Relaxed structures from a DFT study of the W adatom on bcc W(321)

They can include metastable forms and reference structures, such as a clean host or a free molecule. Learned potentials proposed many of the starting structures, and made any amorphous part.

The clean face (W12), relaxed in r2SCAN with the first 5 atoms held:
12
Lattice="2.7444 0 0 -0.9148 6.8458 0 0 0 24" pbc="T T F"
W 0.915 0.489 6.5
W 0 2.934 7.347
W 1.83 5.379 8.194
W 1.83 0.978 9.041
W 0.915 3.423 9.888
W -0.009 5.868 10.718
W 0.029 1.477 11.598
W 1.855 3.917 12.442
W 0.925 6.363 13.275
W 0.942 1.968 14.165
W -0.052 4.392 14.876
W 1.743 6.791 15.63

A slab (W72), relaxed in r2SCAN with the first 30 atoms held:
72
Lattice="9.1481 -6.8458 0 7.3185 6.8458 0 0 0 24" pbc="T T F"
W 0.915 0.489 6.5
W 3.659 0.489 6.5
W 6.404 0.489 6.5
W 9.148 0.489 6.5
W 11.892 0.489 6.5
W 14.637 0.489 6.5
W 6.404 -3.912 7.347
W 9.148 -3.912 7.347
W 11.892 -3.912 7.347
W 5.489 2.934 7.347
W 8.233 2.934 7.347
W 10.978 2.934 7.347
W 2.744 -1.467 8.194
W 5.489 -1.467 8.194
W 8.233 -1.467 8.194
W 10.978 -1.467 8.194
W 13.722 -1.467 8.194
W 7.318 5.379 8.194
W 8.233 -5.868 9.041
W 1.83 0.978 9.041
W 4.574 0.978 9.041
W 7.318 0.978 9.041
W 10.063 0.978 9.041
W 12.807 0.978 9.041
W 4.574 -3.423 9.888
W 7.318 -3.423 9.888
W 10.063 -3.423 9.888
W 3.659 3.423 9.888
W 6.404 3.423 9.888
W 9.148 3.423 9.888
W 3.65 -0.979 10.718
W 6.394 -0.979 10.718
W 9.139 -0.979 10.718
W 11.883 -0.979 10.718
W 14.628 -0.979 10.718
W 8.224 5.867 10.718
W 9.176 -5.368 11.597
W 2.772 1.478 11.597
W 5.517 1.478 11.597
W 8.261 1.477 11.597
W 11.005 1.478 11.597
W 13.75 1.477 11.597
W 5.513 -2.929 12.442
W 8.258 -2.929 12.442
W 11.002 -2.929 12.442
W 4.599 3.917 12.442
W 7.343 3.917 12.442
W 10.088 3.917 12.442
W 1.838 -0.482 13.274
W 4.583 -0.483 13.274
W 7.327 -0.483 13.274
W 10.072 -0.483 13.274
W 12.816 -0.482 13.274
W 15.56 -0.483 13.274
W 7.346 -4.879 14.165
W 10.091 -4.879 14.165
W 3.687 1.967 14.165
W 6.431 1.967 14.165
W 9.176 1.967 14.165
W 11.92 1.967 14.165
W 3.605 -2.455 14.876
W 6.35 -2.455 14.876
W 9.094 -2.455 14.876
W 11.838 -2.455 14.876
W 5.435 4.391 14.876
W 8.179 4.391 14.876
W 2.658 -0.056 15.628
W 5.403 -0.056 15.628
W 8.147 -0.056 15.628
W 10.892 -0.056 15.628
W 13.636 -0.056 15.628
W 16.381 -0.056 15.628

A slab (W73), relaxed in r2SCAN with the first 30 atoms held:
73
Lattice="9.1481 -6.8458 0 7.3185 6.8458 0 0 0 24" pbc="T T F"
W 0.915 0.489 6.5
W 3.659 0.489 6.5
W 6.404 0.489 6.5
W 9.148 0.489 6.5
W 11.892 0.489 6.5
W 14.637 0.489 6.5
W 6.404 -3.912 7.347
W 9.148 -3.912 7.347
W 11.892 -3.912 7.347
W 5.489 2.934 7.347
W 8.233 2.934 7.347
W 10.978 2.934 7.347
W 2.744 -1.467 8.194
W 5.489 -1.467 8.194
W 8.233 -1.467 8.194
W 10.978 -1.467 8.194
W 13.722 -1.467 8.194
W 7.318 5.379 8.194
W 8.233 -5.868 9.041
W 1.83 0.978 9.041
W 4.574 0.978 9.041
W 7.318 0.978 9.041
W 10.063 0.978 9.041
W 12.807 0.978 9.041
W 4.574 -3.423 9.888
W 7.318 -3.423 9.888
W 10.063 -3.423 9.888
W 3.659 3.423 9.888
W 6.404 3.423 9.888
W 9.148 3.423 9.888
W 3.653 -0.978 10.722
W 6.394 -0.977 10.722
W 9.137 -0.98 10.725
W 11.882 -0.977 10.718
W 14.625 -0.989 10.722
W 8.227 5.859 10.717
W 9.154 -5.383 11.54
W 2.774 1.474 11.59
W 5.516 1.479 11.604
W 8.259 1.477 11.604
W 10.997 1.48 11.606
W 13.736 1.472 11.599
W 5.517 -2.925 12.441
W 8.255 -2.937 12.433
W 11.005 -2.924 12.434
W 4.597 3.917 12.45
W 7.347 3.916 12.449
W 10.089 3.918 12.448
W 1.843 -0.484 13.274
W 4.591 -0.484 13.286
W 7.341 -0.491 13.292
W 10.08 -0.486 13.284
W 12.82 -0.48 13.275
W 15.556 -0.487 13.26
W 10.038 -4.899 14.041
W 7.312 -4.887 14.147
W 3.681 1.965 14.207
W 6.43 1.966 14.169
W 9.171 1.971 14.176
W 11.897 1.978 14.177
W 6.372 -2.454 14.887
W 11.86 -2.48 14.94
W 3.615 -2.443 14.888
W 5.47 4.406 14.886
W 8.195 4.411 14.901
W 9.13 -2.486 14.967
W 5.412 -0.061 15.646
W 8.158 -0.06 15.649
W 10.888 -0.064 15.633
W 13.651 -0.053 15.62
W 16.418 -0.004 15.649
W 2.664 0.012 15.679
W 10.715 -4.422 16.324

A slab (W73), relaxed in r2SCAN with the first 30 atoms held:
73
Lattice="9.1481 -6.8458 0 7.3185 6.8458 0 0 0 24" pbc="T T F"
W 0.915 0.489 6.5
W 3.659 0.489 6.5
W 6.404 0.489 6.5
W 9.148 0.489 6.5
W 11.892 0.489 6.5
W 14.637 0.489 6.5
W 6.404 -3.912 7.347
W 9.148 -3.912 7.347
W 11.892 -3.912 7.347
W 5.489 2.934 7.347
W 8.233 2.934 7.347
W 10.978 2.934 7.347
W 2.744 -1.467 8.194
W 5.489 -1.467 8.194
W 8.233 -1.467 8.194
W 10.978 -1.467 8.194
W 13.722 -1.467 8.194
W 7.318 5.379 8.194
W 8.233 -5.868 9.041
W 1.83 0.978 9.041
W 4.574 0.978 9.041
W 7.318 0.978 9.041
W 10.063 0.978 9.041
W 12.807 0.978 9.041
W 4.574 -3.423 9.888
W 7.318 -3.423 9.888
W 10.063 -3.423 9.888
W 3.659 3.423 9.888
W 6.404 3.423 9.888
W 9.148 3.423 9.888
W 3.653 -0.977 10.722
W 6.393 -0.965 10.722
W 9.137 -0.978 10.715
W 11.883 -0.983 10.719
W 14.627 -0.981 10.717
W 8.225 5.867 10.717
W 9.176 -5.374 11.594
W 2.773 1.482 11.603
W 5.512 1.484 11.604
W 8.256 1.48 11.602
W 11 1.482 11.59
W 13.745 1.466 11.592
W 5.507 -2.929 12.438
W 8.238 -2.942 12.383
W 10.996 -2.927 12.446
W 7.34 3.915 12.446
W 10.08 3.92 12.442
W 4.586 3.921 12.456
W 10.069 -0.477 13.245
W 1.844 -0.484 13.276
W 4.587 -0.479 13.28
W 7.324 -0.487 13.271
W 12.818 -0.472 13.275
W 15.566 -0.487 13.271
W 7.353 -4.878 14.135
W 10.098 -4.887 14.148
W 11.943 2.009 14.142
W 3.684 1.971 14.185
W 6.439 1.956 14.183
W 9.174 1.965 14.177
W 3.599 -2.452 14.883
W 9.097 -2.453 14.87
W 6.342 -2.434 14.879
W 5.442 4.394 14.886
W 8.174 4.386 14.884
W 11.846 -2.446 15.002
W 2.661 -0.074 15.637
W 5.419 -0.05 15.644
W 16.396 -0.061 15.624
W 13.661 -0.043 15.622
W 8.162 -0.092 15.702
W 10.905 0.008 15.652
W 10.109 -1.849 17.005

A slab (W73), relaxed in r2SCAN with the first 30 atoms held:
73
Lattice="9.1481 -6.8458 0 7.3185 6.8458 0 0 0 24" pbc="T T F"
W 0.915 0.489 6.5
W 3.659 0.489 6.5
W 6.404 0.489 6.5
W 9.148 0.489 6.5
W 11.892 0.489 6.5
W 14.637 0.489 6.5
W 6.404 -3.912 7.347
W 9.148 -3.912 7.347
W 11.892 -3.912 7.347
W 5.489 2.934 7.347
W 8.233 2.934 7.347
W 10.978 2.934 7.347
W 2.744 -1.467 8.194
W 5.489 -1.467 8.194
W 8.233 -1.467 8.194
W 10.978 -1.467 8.194
W 13.722 -1.467 8.194
W 7.318 5.379 8.194
W 8.233 -5.868 9.041
W 1.83 0.978 9.041
W 4.574 0.978 9.041
W 7.318 0.978 9.041
W 10.063 0.978 9.041
W 12.807 0.978 9.041
W 4.574 -3.423 9.888
W 7.318 -3.423 9.888
W 10.063 -3.423 9.888
W 3.659 3.423 9.888
W 6.404 3.423 9.888
W 9.148 3.423 9.888
W 3.65 -0.982 10.709
W 6.392 -0.98 10.724
W 9.139 -0.978 10.721
W 11.893 -0.976 10.727
W 8.221 5.866 10.71
W 14.641 -0.972 10.753
W 9.165 -5.377 11.584
W 2.785 1.487 11.574
W 5.517 1.472 11.594
W 8.254 1.473 11.602
W 10.999 1.472 11.604
W 13.742 1.473 11.59
W 5.501 -2.926 12.441
W 8.262 -2.929 12.441
W 11.012 -2.912 12.423
W 7.331 3.914 12.425
W 10.08 3.905 12.438
W 4.612 3.921 12.451
W 1.845 -0.489 13.204
W 4.57 -0.488 13.282
W 7.321 -0.5 13.291
W 10.07 -0.496 13.286
W 12.819 -0.487 13.273
W 15.609 -0.455 13.389
W 7.286 -4.873 14.1
W 10.172 -4.847 14.107
W 3.705 1.962 14.149
W 9.166 1.93 14.171
W 6.428 1.955 14.167
W 11.877 1.957 14.172
W 6.329 -2.463 14.901
W 9.093 -2.488 14.922
W 11.849 -2.45 14.882
W 3.58 -2.448 14.879
W 8.19 4.346 14.879
W 5.431 4.392 14.9
W 2.365 -0.078 15.609
W 5.351 -0.084 15.621
W 8.148 -0.101 15.643
W 10.907 -0.089 15.649
W 13.657 -0.046 15.633
W 8.785 -5.44 16.146
W 7.215 5.929 16.568

The clean face (W16), relaxed in r2SCAN with the first 9 atoms held:
16
Lattice="2.7444 0 0 -0.9148 6.8458 0 0 0 28" pbc="T T F"
W 0 4.401 6.5
W 0 0 7.347
W 1.83 2.445 8.194
W 0.915 4.89 9.041
W 0.915 0.489 9.888
W 0 2.934 10.735
W 1.83 5.379 11.582
W 1.83 0.978 12.429
W 0.915 3.423 13.276
W -0.01 5.866 14.104
W 0.018 1.471 14.979
W 1.845 3.911 15.825
W 0.918 6.361 16.661
W 0.935 1.968 17.553
W -0.053 4.395 18.265
W 1.739 6.791 19.019

A slab (W144), relaxed in r2SCAN with the first 81 atoms held:
144
Lattice="0.9148 13.6916 0 -11.8925 6.8458 0 0 0 28" pbc="T T F"
W -5.489 4.401 6.5
W -2.744 4.401 6.5
W 0 4.401 6.5
W -9.148 11.247 6.5
W -6.404 11.247 6.5
W -3.659 11.247 6.5
W -0.915 11.247 6.5
W -10.063 18.093 6.5
W -7.318 18.093 6.5
W 0 0 7.347
W -9.148 6.846 7.347
W -6.404 6.846 7.347
W -3.659 6.846 7.347
W -0.915 6.846 7.347
W -10.063 13.692 7.347
W -7.318 13.692 7.347
W -4.574 13.692 7.347
W -1.83 13.692 7.347
W -3.659 2.445 8.194
W -0.915 2.445 8.194
W -10.063 9.291 8.194
W -7.318 9.291 8.194
W -4.574 9.291 8.194
W -1.83 9.291 8.194
W -10.978 16.137 8.194
W -8.233 16.137 8.194
W -5.489 16.137 8.194
W -7.318 4.89 9.041
W -4.574 4.89 9.041
W -1.83 4.89 9.041
W -10.978 11.736 9.041
W -8.233 11.736 9.041
W -5.489 11.736 9.041
W -2.744 11.736 9.041
W 0 11.736 9.041
W -9.148 18.581 9.041
W -10.978 7.335 9.888
W -8.233 7.335 9.888
W -5.489 7.335 9.888
W -2.744 7.335 9.888
W 0 7.335 9.888
W -9.148 14.181 9.888
W -6.404 14.181 9.888
W -3.659 14.181 9.888
W -0.915 14.181 9.888
W -2.744 2.934 10.735
W 0 2.934 10.735
W -9.148 9.78 10.735
W -6.404 9.78 10.735
W -3.659 9.78 10.735
W -0.915 9.78 10.735
W -10.063 16.625 10.735
W -7.318 16.625 10.735
W -4.574 16.625 10.735
W -9.148 5.379 11.582
W -6.404 5.379 11.582
W -3.659 5.379 11.582
W -0.915 5.379 11.582
W -10.063 12.225 11.582
W -7.318 12.225 11.582
W -4.574 12.225 11.582
W -1.83 12.225 11.582
W -10.978 19.07 11.582
W -0.915 0.978 12.429
W -10.063 7.824 12.429
W -7.318 7.824 12.429
W -4.574 7.824 12.429
W -1.83 7.824 12.429
W -10.978 14.67 12.429
W -8.233 14.67 12.429
W -5.489 14.67 12.429
W -2.744 14.67 12.429
W -4.574 3.423 13.276
W -1.83 3.423 13.276
W -10.978 10.269 13.276
W -8.233 10.269 13.276
W -5.489 10.269 13.276
W -2.744 10.269 13.276
W 0 10.269 13.276
W -9.148 17.114 13.276
W -6.404 17.114 13.276
W -8.242 5.866 14.105
W -5.498 5.866 14.105
W -2.753 5.866 14.105
W -0.009 5.866 14.105
W -9.157 12.712 14.105
W -6.412 12.712 14.105
W -3.668 12.712 14.105
W -0.924 12.712 14.105
W -10.072 19.558 14.105
W 0.019 1.47 14.978
W -9.129 8.316 14.978
W -6.385 8.316 14.978
W -3.64 8.316 14.978
W -0.896 8.316 14.978
W -10.044 15.162 14.978
W -7.299 15.162 14.978
W -4.555 15.162 14.978
W -1.81 15.162 14.978
W -6.386 3.911 15.824
W -3.642 3.911 15.824
W -0.897 3.911 15.824
W -10.045 10.757 15.824
W -7.301 10.757 15.824
W -4.557 10.757 15.824
W -1.812 10.757 15.824
W -10.96 17.603 15.824
W -8.216 17.603 15.824
W -10.058 6.361 16.662
W -7.313 6.361 16.662
W -4.569 6.361 16.662
W -1.824 6.361 16.662
W -10.972 13.207 16.662
W -8.228 13.207 16.662
W -5.483 13.207 16.662
W -2.739 13.207 16.662
W 0.005 13.207 16.662
W -1.808 1.966 17.553
W -10.956 8.812 17.553
W -8.212 8.812 17.553
W -5.467 8.812 17.553
W -2.723 8.812 17.553
W 0.021 8.812 17.553
W -9.127 15.658 17.553
W -6.382 15.658 17.553
W -3.638 15.658 17.553
W -5.537 4.395 18.266
W -2.793 4.395 18.266
W -0.048 4.395 18.266
W -9.196 11.241 18.266
W -6.452 11.241 18.266
W -3.707 11.241 18.266
W -0.963 11.241 18.266
W -10.111 18.087 18.266
W -7.367 18.087 18.266
W -9.234 6.789 19.02
W -6.489 6.79 19.02
W -3.745 6.79 19.02
W -1.001 6.79 19.02
W -10.149 13.635 19.02
W -7.404 13.635 19.02
W -4.66 13.635 19.02
W -1.915 13.635 19.02
W 0.829 13.635 19.02
